Relaxed structures: Pbcn AlTaO4(001) on P42/mnm GeO2(100)

1 cell of AlTaO4(001) on 4 of GeO2(100), with [100] along [010]; the film is strained by +2.1% and −1.4% in the plane and −0.1% along its normal. The learned potential PET-MAD placed the film on the substrate, for up to three pairs of terminations. DFT then relaxed up to 6 Å on each side of the interface, with the rest of the substrate held and the rest of the film rigid, and the same atoms of each slab alone.

The interface (16 Al, 32 Ge, 128 O and 16 Ta atoms), relaxed in r2SCAN+rVV10:
192
Lattice="0 4.3996 0 -11.5011 0 0 0 0 50.4" pbc="T T F"
O -8.627 1.603 7.032
O -5.751 1.603 7.032
O -2.876 1.603 7.032
O -0.001 1.603 7.032
Ge -10.064 2.125 8.005
Ge -7.189 2.125 8.005
Ge -4.314 2.125 8.005
Ge -1.438 2.125 8.005
O -8.626 3.203 8.775
O -5.75 3.203 8.775
O -2.875 3.203 8.775
O 0 3.203 8.775
O -10.064 0.923 9.389
O -7.188 0.923 9.389
O -4.313 0.923 9.389
O -1.438 0.923 9.389
Ge -8.626 0.002 10.203
Ge -5.75 0.002 10.203
Ge -2.875 0.002 10.203
Ge 0 0.002 10.203
O -10.063 3.545 11.048
O -7.188 3.545 11.048
O -4.312 3.545 11.048
O -1.437 3.545 11.048
O -8.626 1.345 11.555
O -5.751 1.345 11.555
O -2.875 1.345 11.555
O 0 1.345 11.555
Ge -10.063 2.2 12.406
Ge -7.188 2.2 12.406
Ge -4.313 2.2 12.406
Ge -1.438 2.2 12.406
O -8.626 3.055 13.262
O -5.751 3.055 13.262
O -2.875 3.055 13.262
O 0 3.055 13.262
O -10.063 0.856 13.75
O -7.188 0.856 13.75
O -4.313 0.856 13.75
O -1.438 0.856 13.75
Ge -8.626 0 14.606
Ge -5.751 0 14.606
Ge -2.875 0 14.606
Ge 0 0 14.606
O -10.063 3.544 15.461
O -7.188 3.544 15.461
O -4.313 3.544 15.461
O -1.438 3.544 15.461
O -8.626 1.344 15.95
O -5.751 1.344 15.95
O -2.875 1.344 15.95
O 0 1.344 15.95
Ge -10.063 2.2 16.806
Ge -7.188 2.2 16.806
Ge -4.313 2.2 16.806
Ge -1.438 2.2 16.806
O -8.626 3.055 17.661
O -5.751 3.055 17.661
O -2.875 3.055 17.661
O 0 3.055 17.661
O -10.063 0.856 18.15
O -7.188 0.856 18.15
O -4.313 0.856 18.15
O -1.438 0.856 18.15
Ge -8.626 0 19.005
Ge -5.751 0 19.005
Ge -2.875 0 19.005
Ge 0 0 19.005
O -10.066 3.535 19.847
O -4.313 3.533 19.845
O -1.433 3.534 19.846
O -7.19 3.54 19.851
O -11.498 1.339 20.366
O -8.637 1.338 20.365
O -5.75 1.339 20.353
O -2.864 1.337 20.359
Ge -10.077 2.212 21.217
Ge -7.191 2.203 21.193
Ge -4.309 2.196 21.198
Ge -1.422 2.212 21.211
O -8.633 3.081 22.026
O -5.752 3.08 22.027
O -2.867 3.081 22.014
O -11.499 3.089 22.059
O -10.073 0.899 22.624
O -7.19 0.925 22.573
O -4.311 0.909 22.582
O -1.425 0.901 22.609
Ge -8.63 4.391 23.358
Ge -5.76 4.381 23.374
Ge -2.846 4.377 23.359
Ge -0.017 0.014 23.51
O -10.06 3.476 24.245
O -7.239 3.521 24.219
O -4.274 3.498 24.199
O -1.445 3.454 24.23
O -0.012 1.28 24.935
O -5.754 0.913 25.026
O -8.622 1.11 24.959
O -2.865 1.093 24.957
Al -1.497 2.228 25.633
Al -7.215 0.035 25.822
Ta -9.926 2.216 25.824
Ta -4.181 0.069 25.998
O -2.873 3.189 26.589
O -0.062 3.223 26.583
O -8.617 3.413 26.62
O -5.798 3.387 26.652
O -1.543 1.189 27.321
O -10.105 1.027 27.39
O -7.289 1.057 27.381
O -4.354 1.264 27.473
Al -8.731 0.023 28.188
Ta -0.281 0.035 28.151
Ta -6.058 2.241 28.231
Al -2.914 2.25 28.187
O -4.355 3.251 28.982
O -1.545 3.267 29.003
O -10.112 3.427 28.986
O -7.315 3.414 29.022
O -8.617 1.067 29.743
O -2.866 1.212 29.746
O -0.054 1.234 29.748
O -5.809 1.04 29.783
Al -7.202 0.038 30.561
Ta -4.144 0.032 30.557
Ta -9.894 2.232 30.569
Al -1.451 2.237 30.563
O -0.06 3.238 31.358
O -2.877 3.272 31.386
O -8.617 3.412 31.38
O -5.804 3.44 31.356
O -10.113 1.033 32.139
O -7.3 1.061 32.116
O -4.358 1.235 32.138
O -1.538 1.199 32.11
Al -8.713 0.035 32.935
Ta -0.271 0.037 32.942
Ta -6.022 2.236 32.928
Al -2.962 2.234 32.935
O -4.361 3.234 33.73
O -10.108 3.435 33.732
O -1.549 3.258 33.752
O -7.288 3.4 33.759
O -5.811 1.038 34.51
O -8.629 1.073 34.483
O -2.867 1.212 34.489
O -0.054 1.238 34.512
Al -7.202 0.038 35.306
Ta -4.144 0.032 35.303
Ta -9.894 2.232 35.315
Al -1.451 2.237 35.308
O -0.06 3.238 36.103
O -2.877 3.272 36.131
O -8.617 3.412 36.125
O -5.804 3.44 36.102
O -10.113 1.033 36.885
O -7.3 1.061 36.862
O -4.358 1.235 36.883
O -1.538 1.199 36.855
Al -8.713 0.035 37.681
Ta -0.271 0.037 37.687
Ta -6.022 2.236 37.674
Al -2.962 2.234 37.681
O -4.375 3.205 38.477
O -1.541 3.26 38.504
O -7.289 3.406 38.505
O -10.124 3.462 38.476
O -8.585 1.073 39.23
O -2.832 1.198 39.229
O -5.819 1.028 39.28
O -0.068 1.245 39.284
Ta -4.127 0.083 40.029
Ta -9.875 2.189 40.033
Al -7.224 0.064 40.084
Al -1.476 2.209 40.086
O -0.092 3.251 40.834
O -5.843 3.424 40.836
O -2.905 3.249 40.852
O -8.653 3.421 40.854
O -4.335 1.112 41.615
O -10.09 1.161 41.618
O -7.307 0.997 41.761
O -1.556 1.276 41.762
Al -2.982 2.334 42.443
Ta -6.044 2.4 42.389
Al -8.728 4.335 42.445
Ta -0.292 4.272 42.388
O -1.635 3.347 43.246
O -7.384 3.327 43.251
O -4.479 2.758 43.368
O -10.229 3.913 43.368

The strained slab of Pbcn AlTaO4(001) alone (16 Al, 64 O and 16 Ta atoms), relaxed in r2SCAN+rVV10:
96
Lattice="0 4.3996 0 -11.5011 0 0 0 0 32" pbc="T T F"
O -5.687 0.56 6.765
O -11.438 1.703 6.764
O -8.529 1.127 6.878
O -2.777 1.135 6.88
Al -7.182 0.126 7.686
Ta -4.114 0.197 7.729
Ta -9.865 2.065 7.73
Al -1.43 2.135 7.689
O -2.853 3.198 8.378
O -8.604 3.463 8.377
O -5.82 3.307 8.506
O -0.069 3.354 8.51
O -10.07 1.049 9.289
O -7.263 1.043 9.27
O -4.32 1.212 9.29
O -1.51 1.218 9.272
Al -8.689 0.003 10.037
Al -2.936 2.257 10.036
Ta -6.036 2.276 10.087
Ta -0.282 4.383 10.092
O -4.346 3.224 10.841
O -10.096 3.439 10.846
O -1.581 3.269 10.896
O -7.328 3.396 10.894
O -8.617 1.063 11.614
O -2.866 1.205 11.616
O -5.787 1.008 11.652
O -0.032 1.26 11.652
Al -7.197 0.033 12.44
Ta -4.139 0.027 12.436
Ta -9.889 2.228 12.448
Al -1.446 2.233 12.442
O -0.055 3.233 13.237
O -5.799 3.436 13.236
O -2.872 3.268 13.265
O -8.612 3.408 13.259
O -10.108 1.029 14.018
O -7.295 1.057 13.995
O -4.353 1.231 14.017
O -1.533 1.194 13.989
Al -8.708 0.03 14.815
Ta -0.266 0.033 14.821
Ta -6.017 2.232 14.808
Al -2.957 2.23 14.815
O -4.356 3.229 15.609
O -1.544 3.254 15.632
O -10.103 3.431 15.611
O -7.282 3.396 15.638
O -5.806 1.034 16.389
O -8.624 1.069 16.362
O -2.862 1.208 16.369
O -0.049 1.234 16.391
Al -7.197 0.033 17.186
Ta -4.139 0.027 17.182
Ta -9.889 2.228 17.194
Al -1.446 2.233 17.188
O -0.055 3.233 17.982
O -2.872 3.268 18.011
O -8.612 3.408 18.005
O -5.799 3.436 17.981
O -7.295 1.057 18.741
O -1.533 1.194 18.735
O -10.108 1.029 18.764
O -4.353 1.231 18.763
Al -8.708 0.03 19.56
Ta -0.266 0.033 19.567
Ta -6.017 2.232 19.553
Al -2.957 2.23 19.56
O -4.37 3.2 20.356
O -1.536 3.256 20.384
O -7.284 3.401 20.385
O -10.119 3.458 20.355
O -8.58 1.069 21.11
O -2.827 1.193 21.109
O -5.814 1.023 21.159
O -0.063 1.241 21.163
Ta -4.122 0.078 21.908
Ta -9.87 2.185 21.913
Al -7.219 0.06 21.963
Al -1.47 2.205 21.966
O -2.9 3.245 22.731
O -0.087 3.246 22.713
O -8.648 3.417 22.734
O -5.837 3.42 22.716
O -4.33 1.108 23.494
O -10.085 1.156 23.497
O -7.302 0.993 23.64
O -1.551 1.272 23.641
Al -2.977 2.33 24.322
Ta -6.039 2.396 24.268
Al -8.723 4.331 24.324
Ta -0.287 4.268 24.267
O -7.379 3.322 25.131
O -1.63 3.342 25.126
O -4.474 2.753 25.248
O -10.223 3.909 25.248
